PtTaNbTe6 (Cm)

This crystal was modelled from PtNb2Te6 (C2/m; itself a constructed crystal) by replacing 50% of the Nb by Ta in an ordered pattern.

The DFT code relaxed the cell in r2SCAN+rVV10, with the DFT code's soft PAW datasets, plane waves to 500 eV, Gaussian smearing of 0.1 eV. That geometry also served for the hybrid HSE06. A copy was also relaxed with rVV10.

Computing times, on virtual CPUs of a shared AMD EPYC server
Method | k-points | One run
r2SCAN+rVV10 | 8×8×8 | 3.7 min on 2 CPUs
rVV10 | 8×8×8 | 2.7 min on 2 CPUs
r2SCAN | 8×8×8 | 2.8 min on 2 CPUs
HSE06 | 8×8×8 | 2.4 min on 16 CPUs
One run is the wall time to compute the 9-atom cell from scratch, at fixed geometry with those k-points, plus any analysis of its bands, orbitals and charges, which differs between methods.

HSE06 tends to make a metal's bands too wide and its moments too large, so a GGA is often nearer to measurement. The density of states is a broadened average over interpolated bands, and can be 20% or more from the value at the Fermi level itself.

{"space_group": "Cm (No. 8)", "abc_angstrom": [13.724, 3.586, 11.273], "angles": [90, 117.32, 90], "sites": [["Ta", "2a", 0.6729, 0, 0.2854], ["Nb", "2a", 0.3281, 0, 0.7161], ["Te", "2a", 0.0001, 0, 0.2329], ["Te", "2a", 0.0012, 0, 0.7666], ["Te", "2a", 0.7848, 0, 0.8776], ["Te", "2a", 0.2141, 0, 0.1226], ["Te", "2a", 0.6629, 0, 0.5411], ["Te", "2a", 0.3365, 0, 0.4591], ["Pt", "2a", 0.9993, 0, 0.9987]]}

Property | r2SCAN+rVV10 | HSE06 | rVV10
Formation energy (eV/atom) | −0.425 | n/a | −0.295
Volume per atom (Å³) | 27.38 | n/a | 28.36
Bulk modulus (GPa) | 33 | n/a | 34
Density of states within 0.4 eV of E_F (states/eV per atom) | 0.27 | 0.21 | 0.32
Shear modulus (GPa) | 16 | n/a | 14

It has no band gap in r2SCAN+rVV10, and the states at the Fermi level are mainly Te p and Nb d. It has none in HSE06 either.

At 0 K, rVV10 finds no imaginary vibration at the zone centre.